Relaxed structures: amorphous Hf75Zr19Al6 oxynitride with 33% N

A learned potential made each cell by melting and quenching, and DFT then relaxed it at 0 K.

A cell of the glass, with its volume free (Al2Hf27N20O41Zr7), relaxed in r2SCAN+rVV10:
97
Lattice="10.6096 0 0 0 10.6096 0 0 0 10.6096" pbc="T T T"
O 2.883 4.549 0
O 5.592 7.196 0.093
N 0.06 9.901 0.09
O 5.613 10.246 0.056
O 1.968 1.179 0.503
Hf 6.299 1.602 0.454
O 10.209 2.598 0.508
O 4.257 1.975 0.567
Hf 8.727 9.389 0.572
N 3.326 9.395 0.917
O 10.429 5.524 1.214
O 7.87 2.558 1.286
Hf 5.419 8.814 1.351
N 1.88 7.15 1.635
Zr 0.256 0.952 1.657
Zr 8.967 4.175 1.794
O 7.207 5.305 1.813
O 7.305 8.837 2.03
O 8.952 0.234 2.13
Hf 2.749 5.242 2.118
O 9.806 8.447 2.148
N 1.672 3.203 2.24
Hf 3.235 1.981 2.296
O 4.346 3.871 2.347
O 6.199 1.067 2.476
O 1.824 0.316 2.937
Al 7.973 1.695 2.893
Hf 2.885 8.492 2.856
Zr 0.093 6.862 2.968
O 9.754 2.442 3.06
N 4.111 6.576 3.339
N 4.786 9.208 3.319
Hf 5.811 4.73 3.393
O 9.589 5.045 3.559
O 7.232 3.304 3.799
Zr 8.653 9.298 3.786
N 1.566 5.373 3.867
Hf 0.519 3.595 4.111
O 3.958 1.673 4.177
Zr 5.62 0.263 4.335
O 1.47 8.294 4.262
O 7.844 0.818 4.443
N 9.384 7.47 4.59
O 6.767 6.143 4.714
Hf 5.474 7.704 4.671
O 10.288 10.1 4.749
Hf 1.61 0.147 4.947
O 6.865 9.134 4.946
N 4.579 4.465 5.11
Hf 8.756 5.515 5.431
Hf 2.847 5.958 5.355
O 1.605 2.146 5.465
O 3.407 9.988 5.535
Zr 7.543 2.371 5.852
Hf 3.828 2.832 5.949
N 9.916 3.75 5.853
Hf 10.596 8.237 6.111
N 5.822 1.232 6.203
O 7.356 4.336 6.4
N 4.569 7.269 6.487
N 2.419 4.432 6.734
N 1.757 7.183 6.763
O 1.195 9.952 6.777
Hf 5.616 5.247 6.894
O 9.484 6.532 7.007
Hf 0.687 3.284 7.246
Hf 2.935 8.931 7.22
O 5.003 3.411 7.463
N 9.483 9.229 7.603
O 7.93 1.848 7.727
Hf 6.485 0.323 8.098
N 6.778 6.29 8.332
Hf 8.39 7.662 8.287
O 4.524 9.736 8.279
Hf 2.169 5.902 8.405
O 6.818 8.921 8.361
N 10.549 1.864 8.582
O 4.317 5.495 8.641
Hf 0.114 10.46 8.613
Hf 5.194 7.657 8.71
O 2.766 2.27 8.881
N 0.617 4.535 8.945
O 2.079 9.927 8.995
O 5.26 1.468 9.103
O 3.125 7.663 9.113
Hf 4.414 3.504 9.393
Hf 8.783 2.429 9.52
O 0.663 7.038 9.493
Hf 3.629 0.298 9.967
N 7.97 0.583 9.992
Al 10.221 5.74 10.063
N 6.287 3.619 10.151
O 8.756 4.629 10.153
O 8.685 7.382 10.245
Zr 1.446 3.078 10.297
Hf 6.902 5.52 10.334
Hf 1.714 8.427 10.578

A cell of the glass, with its volume free (Al2Hf27N20O41Zr7), relaxed in r2SCAN+rVV10:
97
Lattice="10.554 0 0 0 10.554 0 0 0 10.554" pbc="T T T"
Hf 10.274 4.688 0.195
O 5.348 7.007 0.189
O 4.413 9.739 0.327
O 4.166 1.959 0.6
O 2.24 7.79 0.586
O 7.018 9.405 0.649
N 1.717 0.061 0.656
O 5.953 4.479 0.754
N 6.918 1.857 0.991
O 0.994 3.261 1.185
O 7.861 6.747 1.181
O 9.96 9.025 1.262
N 3.149 5.061 1.448
N 9.476 1.078 1.476
O 0.349 6.152 1.633
O 8.728 4.298 1.662
Hf 6.204 7.927 1.744
Hf 2.995 9.523 1.851
Al 4.851 4.811 2.146
Hf 5.355 1.463 2.311
Hf 8.351 2.463 2.495
Hf 2.249 6.685 2.514
O 4.085 7.865 2.479
Hf 2.456 3.222 2.566
Al 7.673 5.467 2.563
Hf 9.991 7.562 2.655
Hf 0.171 0.072 2.768
O 5.935 6.05 2.83
O 4.12 0.114 3.108
N 1.407 8.9 3.08
N 4.616 3.189 3.167
O 1.844 1.31 3.369
O 6.24 8.779 3.584
O 6.881 1.579 3.702
N 8.447 6.737 3.677
O 7.516 4.142 3.906
O 3.53 5.899 3.945
O 9.725 1.891 4.13
O 1.574 4.064 4.098
N 9.445 9.538 4.151
N 0.858 6.747 4.264
Zr 4.815 7.439 4.515
Hf 7.749 8.416 4.821
Hf 3.133 0.483 4.946
Hf 5.904 3.062 5.065
Hf 8.158 5.611 5.428
Hf 0.349 8.444 5.413
O 3.986 9.127 5.378
Hf 2.196 5.732 5.467
Hf 8.78 0.757 5.604
Hf 0.474 3.087 5.639
O 4.839 1.323 5.695
N 6.422 6.857 5.654
O 1.738 9.875 6.038
N 2.045 1.857 6.188
O 4.369 4.026 6.19
O 7.304 9.879 6.211
O 7.286 2.002 6.304
O 3.863 6.707 6.334
N 9.136 7.356 6.278
O 6.825 4.415 6.387
O 9.503 4.484 6.495
O 1.413 7.3 6.846
O 9.851 9.85 6.826
N 9.864 1.901 6.934
N 1.475 4.458 6.898
Hf 5.446 5.636 7.247
Zr 3.157 8.569 7.233
Zr 6.038 0.663 7.429
Hf 0.837 0.606 7.52
Hf 2.982 3.192 7.618
Zr 0.08 5.92 7.899
Hf 8.52 8.509 7.883
Hf 8.506 3.314 8.087
N 4.512 9.959 8.105
N 6.813 7.169 8.431
O 4.616 1.972 8.526
O 1.928 9.618 8.674
O 6.575 4.261 8.776
O 4.001 4.713 8.773
O 3.884 7.448 8.768
O 7.202 9.883 8.752
O 7.186 1.75 8.932
N 1.893 1.853 8.919
O 10.056 7.865 8.955
N 9.032 5.275 9.129
Zr 5.555 8.643 9.404
O 10.017 0.037 9.458
N 1.222 5.525 9.55
Hf 3.361 0.537 9.641
N 9.542 2.852 9.752
Zr 7.194 5.838 9.964
Hf 5.754 2.869 10.068
Hf 3.096 6.011 10.077
Hf 0.671 8.953 10.244
Hf 8.098 0.475 10.466
Zr 0.462 1.709 10.505

A cell of the glass, with its volume free (Al2Hf27N20O41Zr7), relaxed in r2SCAN+rVV10:
97
Lattice="10.7647 0 0 0 10.7647 0 0 0 10.7647" pbc="T T T"
O 1.822 5.271 0.4
O 4.258 6.487 0.453
Hf 9.516 8.278 0.55
Hf 8.601 4.366 0.609
Hf 3.79 8.497 0.555
N 2.304 9.885 0.603
Hf 5.862 2.09 0.7
O 10.703 3.854 0.979
O 0.612 7.397 1.045
O 9.078 1.965 1.093
O 4.663 3.74 1.326
O 9.224 6.081 1.594
Hf 8.364 0.115 1.821
O 1.689 1.474 1.778
O 7.256 3.667 1.895
N 6.406 0.649 1.993
O 6.499 6.446 1.951
Hf 0.484 5.534 2.093
N 8.555 8.841 2.367
Hf 10.676 2.163 2.455
Hf 1.862 10.164 2.484
O 10.499 10.745 2.601
O 3.586 8.769 2.684
Hf 5.614 4.71 2.956
N 10.182 4.044 3.354
Hf 7.661 7.202 3.424
N 8.569 1.601 3.747
N 4.386 6.068 3.828
O 0.968 8.802 3.919
O 2.714 0.49 4.011
Hf 6.557 1.02 3.983
N 1.455 5.576 3.996
N 5.512 2.813 4.094
Hf 8.408 3.628 4.13
O 7.257 5.302 4.131
Hf 9.746 9.423 4.097
Hf 4.253 7.983 4.416
O 0.751 1.957 4.482
O 9.461 7.446 4.517
O 6.271 8.154 4.571
Hf 3.896 1.905 4.946
O 7.901 10.149 4.86
O 5.062 0.088 5.04
Al 1.281 0.354 5.09
Al 3.23 5.399 5.051
Hf 0.579 3.908 5.181
Hf 0.653 7.091 5.264
O 2.749 3.648 5.391
N 10.457 10.527 5.707
O 2.725 7.103 5.785
N 9.375 3.202 5.88
Zr 8.991 1.155 6.03
O 10.661 5.514 6.242
Hf 6.513 9.645 6.315
O 2.127 10.092 6.253
O 6.997 1.029 6.48
O 4.589 8.655 6.621
N 4.397 5.227 6.727
N 4.027 1.785 7.016
O 0.15 8.04 7.049
N 8.021 5.968 7.394
Hf 3.615 10.536 7.499
O 7.291 3.357 7.628
O 1.019 3.509 7.587
Zr 9.27 4.444 7.588
Zr 3.151 3.663 7.651
Hf 3.769 7.016 7.705
N 7.898 9.08 7.657
Zr 0.444 9.987 7.739
Hf 6.187 5.07 7.904
O 9.708 0.721 8.004
Hf 5.949 1.953 8.119
Hf 9.118 7.483 8.191
O 5.604 10.554 8.172
N 2.079 0.027 8.712
O 2.606 5.567 8.769
O 5.432 6.735 8.801
N 4.953 3.681 9.002
N 10.477 5.758 9.14
O 2.929 8.059 9.286
O 9.265 3.435 9.523
O 10.69 8.584 9.495
Zr 7.091 9.691 9.545
Zr 0.681 3.88 9.714
O 7.059 1.461 9.829
O 2.577 3.111 9.78
Hf 1.22 6.947 9.85
Hf 9.299 1.377 9.853
N 8.076 7.734 10.028
O 0.43 1.775 10.129
O 7.109 5.025 10.2
Zr 2.347 0.995 10.522
Hf 3.77 4.641 10.526
O 4.386 1.233 10.576
Hf 6.338 6.885 10.73
N 5.637 8.887 10.741
N 8.82 10.269 10.7

A cell of the glass, with its volume free (Al2Hf29N22O42Zr7), relaxed in r2SCAN+rVV10:
102
Lattice="10.844 0 0 0 10.844 0 0 0 10.844" pbc="T T T"
Zr 3.507 4.14 0.182
N 10.001 0.657 0.311
N 9.419 8.742 0.371
O 2.118 5.664 0.494
Hf 9.181 4.249 0.596
O 7.319 7.023 0.6
O 7.795 2.671 0.654
Hf 2.973 9.787 0.805
N 10.319 5.985 0.88
Hf 6.021 8.513 0.924
Hf 1.157 1.831 0.953
O 6.908 10.601 0.987
O 4.798 4.384 1.732
Hf 8.946 10.446 1.702
Hf 8.942 7.382 1.843
O 3.021 0.861 1.852
O 5.655 1.802 1.946
N 2.257 3.449 1.946
N 10.499 3.351 1.919
O 4.928 7.057 2.012
Hf 0.942 5.197 2.212
O 4.6 9.545 2.2
N 7.868 5.113 2.625
N 7.401 8.763 2.602
O 2.065 9.183 2.645
O 0.675 0.834 2.698
Zr 7.343 2.949 2.783
Hf 4.012 2.68 2.979
Hf 6.132 10.76 2.967
Hf 5.826 5.57 3.075
O 9.827 9.151 3.145
O 2.012 6.744 3.222
N 8.022 0.944 3.291
O 10.159 6.616 3.394
Hf 3.729 7.92 3.434
Zr 2.521 0.092 3.818
Zr 0.497 2.571 3.753
N 5.585 3.705 4.039
O 4.613 0.851 4.073
Hf 0.598 8.161 4.117
O 0.398 4.598 4.313
N 2.449 2.208 4.38
Hf 8.945 5.314 4.535
O 4.911 6.724 4.594
Zr 8.161 8.8 4.599
O 6.38 9.829 4.713
N 8.185 3.426 4.836
N 3.667 9.418 4.919
O 7.539 6.732 5.11
O 10.485 1.553 5.221
O 1.084 9.984 5.177
Hf 8.492 1.439 5.285
O 9.867 8.02 5.551
Al 0.976 5.382 5.798
N 1.474 7.187 5.884
O 8.794 10.278 5.866
Hf 5.029 0.003 6.024
Al 2.738 2.657 6.132
Zr 6.081 3.363 6.127
O 6.723 1.207 6.313
O 2.285 4.383 6.432
O 4.409 2.223 6.54
O 10.129 5.405 6.511
Hf 5.848 7.119 6.496
Hf 2.572 8.891 6.612
Hf 0.162 0.331 6.84
N 5.208 5.121 6.985
N 1.71 1.578 7.12
N 6.191 9.269 7.133
O 9.161 1.252 7.437
Hf 10.669 7.707 7.356
N 4.035 7.657 7.551
Zr 3.292 5.768 7.735
Hf 7.809 10.388 7.739
N 3.722 10.469 7.65
N 7.453 3.712 7.765
N 0.971 9.35 7.903
O 7.029 6.701 8.134
Hf 9.145 4.71 8.269
O 1.43 6.332 8.454
N 9.22 9.121 8.465
Hf 2.506 0.945 8.843
Hf 4.837 9.194 8.79
O 0.203 0.784 8.881
Hf 6.176 4.797 8.933
O 9.889 6.621 8.959
O 7.37 0.862 9.304
Hf 9.299 1.708 9.488
O 4.142 5.409 9.506
Hf 8.178 7.627 9.64
N 10.057 3.567 9.655
O 6.638 8.958 9.813
O 7.955 5.238 9.918
Hf 10.78 9.821 9.948
O 2.466 2.579 10.146
O 5.33 3.211 10.077
O 4.453 0.253 10.204
Hf 0.792 6.704 10.316
O 1.725 0.1 10.589
O 4.182 8.513 10.65
Hf 6.058 1.427 10.729
O 1.386 8.522 10.798

A cell of the glass, with its volume free (Al2Hf27N20O41Zr7), relaxed in r2SCAN+rVV10:
97
Lattice="10.6152 0 0 0 10.6152 0 0 0 10.6152" pbc="T T T"
N 4.384 5.094 0.054
O 0.121 7.789 0.131
Hf 4.479 0.424 0.24
Al 0.206 3.865 0.221
Hf 6.293 4.156 0.158
Hf 8.818 1.626 0.264
Zr 3.132 3.475 0.498
O 2.538 7.135 0.622
O 4.918 2.46 0.743
O 10.103 5.207 1.142
Hf 9.702 9.244 1.176
N 7.425 2.772 1.346
O 7.335 5.472 1.285
O 5.495 7.355 1.25
O 3.545 9.578 1.269
N 7.705 8.815 1.457
O 10.227 2.742 1.576
O 1.192 9.963 1.62
Hf 0.812 6.526 1.827
O 5.779 0.452 1.857
O 2.135 4.816 1.88
O 2.463 2.136 1.992
Hf 4.049 6.162 1.967
Hf 0.69 1.183 2.502
Hf 8.624 4.148 2.477
O 4.398 4.157 2.526
N 9.333 0.211 2.688
Hf 5.64 2.432 2.687
O 10.391 8.032 2.749
Zr 7.143 7.117 2.759
Zr 7.349 10.341 3.002
O 2.582 7.288 3.133
Hf 2.637 9.357 3.115
O 6.753 3.894 3.538
Hf 2.693 3.536 3.661
O 8.477 5.904 3.695
O 5.335 6.586 3.665
O 0.476 5.74 3.807
O 4.263 9.87 4.07
N 1.156 0.065 4.163
O 4.112 2.206 4.248
O 0.993 2.646 4.162
N 7.658 8.689 4.167
O 6.598 1.308 4.252
O 9.104 3.411 4.376
Zr 10.247 9.361 4.391
Al 1.736 6.558 4.749
O 3.041 5.283 4.762
O 1.348 8.296 5.101
Hf 7.132 3.191 5.342
Hf 4.754 0.579 5.435
Hf 9.692 5.464 5.427
Hf 4.729 6.211 5.514
Zr 10.33 1.824 5.646
O 5.554 4.5 6.003
Hf 7.819 8.811 6.143
N 9.388 10.232 6.086
O 0.962 6.016 6.305
O 3.672 7.775 6.261
O 8.444 2.106 6.493
O 8 4.723 6.459
O 5.724 2.148 6.623
N 9.081 7.169 6.581
O 6.229 7.289 6.554
O 10.431 3.786 6.719
N 6.156 10.065 6.698
Hf 2.101 8.987 6.937
N 3.359 10.611 6.915
O 2.869 3.094 7.029
N 0.561 1.362 7.495
Hf 4.798 3.659 7.746
Zr 1.526 4.545 7.681
O 3.636 5.395 7.702
Hf 4.962 8.678 7.723
Hf 7.402 6.221 7.949
Hf 8.658 3.413 8.099
Zr 9.857 0.053 8.245
Hf 6.238 0.887 8.238
Hf 2.548 1.43 8.203
N 0.594 9.041 8.34
O 9.26 5.382 8.632
Hf 10.129 7.234 8.591
N 6.721 4.255 8.757
N 3.147 8.464 8.801
O 1.374 6.205 8.909
N 8.032 1.372 8.98
N 4.534 1.988 8.984
O 5.534 7.08 8.999
N 8.143 7.896 9.067
Hf 3.377 6.504 9.417
N 5.627 9.923 9.531
N 1.672 3.578 9.686
O 9.599 3.157 9.84
O 2.528 0.448 9.986
Hf 1.79 9.162 10.283
N 10.082 0.053 10.382
Hf 6.597 8.313 10.389
